Relaxed point defects in SrFeIr3In2Ge4 (Cm)

Each is one defect in a periodic cell, named by the atoms that it adds and removes. Nearby atoms may have rearranged, and its site needn't be the most stable one. Unless it was free, the lattice is the bulk crystal's, which may come from another functional.

One Sr vacancy (Fe8Ge32In16Ir24Sr7, net moment 0.2 μB), relaxed in r2SCAN:
87
Lattice="8.5184 0 -9.7546 -8.6479 9.7648 -0.1148 0 19.5296 0" pbc="T T T"
Ge 6.813 6.647 -9.759
Ge 2.364 8.11 -9.826
Ir 5.067 8.265 -9.781
Ir 5.067 11.265 -9.781
Ge 2.364 11.42 -9.826
Ge 6.813 12.883 -9.759
Ir 0.764 13.187 -9.832
Sr 4.118 14.643 -9.788
Ir 0.738 16.162 -9.845
Ge 2.493 17.763 -9.826
Ir 5.066 18.018 -9.755
Ir 5.066 21.041 -9.755
Ge 2.493 21.296 -9.826
Ir 0.738 22.897 -9.845
Sr 4.118 24.417 -9.788
Ir 0.764 25.873 -9.832
Ge 6.822 3.13 -9.742
Sr 8.465 9.765 -9.736
Ge 6.822 16.399 -9.742
Fe 3.352 9.765 -8.392
Fe -0.974 14.668 -8.433
Fe 3.32 19.53 -8.379
Fe -0.974 24.391 -8.433
Ge 6.21 19.53 -8.174
Ge 1.541 14.651 -7.97
Ge 1.541 24.409 -7.97
Ge 5.873 9.765 -7.932
In -0.019 7.443 -7.501
In -0.019 12.087 -7.501
In -0.1 17.069 -7.385
In -0.1 21.99 -7.385
In 4.251 2.395 -7.309
In 4.223 7.336 -7.349
In 4.223 12.193 -7.349
In 4.251 17.135 -7.309
Ge 1.652 9.765 -6.757
Ge -2.716 14.647 -6.829
Ge 1.602 19.53 -6.755
Ge -2.716 24.412 -6.829
Ir 3.37 4.878 -6.469
Ir -0.946 9.765 -6.494
Ir 3.37 14.652 -6.469
Ir -0.964 19.53 -6.521
Sr -4.405 9.765 -4.965
Ir -3.512 13.142 -4.958
Ir -3.517 16.155 -4.959
Ir -3.517 22.905 -4.959
Ir -3.512 25.918 -4.958
Ge 2.56 3.122 -4.87
Ge 2.568 6.64 -4.874
Ge -1.747 7.989 -4.944
Ir 0.83 8.258 -4.902
Sr 4.232 9.765 -4.856
Ir 0.83 11.272 -4.902
Ge -1.747 11.54 -4.944
Ge 2.568 12.89 -4.874
Sr -0.115 14.644 -4.917
Ge 2.56 16.408 -4.87
Ge -1.757 17.758 -4.934
Ir 0.806 18.018 -4.887
Ir 0.806 21.041 -4.887
Ge -1.757 21.301 -4.934
Sr -0.115 24.416 -4.917
Fe -5.231 14.648 -3.555
Fe -5.231 24.411 -3.555
Fe -0.914 9.765 -3.515
Fe -0.924 19.53 -3.504
Ge 1.635 9.765 -3.057
Ge -2.705 14.648 -3.111
Ge 1.639 19.53 -3.064
Ge -2.705 24.411 -3.111
In -4.34 7.3 -2.486
In -0.026 7.345 -2.454
In -4.34 12.23 -2.486
In -0.026 12.185 -2.454
In -4.317 17.09 -2.504
In -4.317 21.969 -2.504
In -0.029 2.313 -2.327
In -0.029 17.217 -2.327
Ge -6.982 14.648 -1.967
Ge -6.982 24.411 -1.967
Ge -2.632 9.765 -1.9
Ge -2.553 19.53 -1.797
Ir -5.196 9.765 -1.671
Ir -5.197 19.53 -1.651
Ir -0.896 4.874 -1.596
Ir -0.896 14.656 -1.596
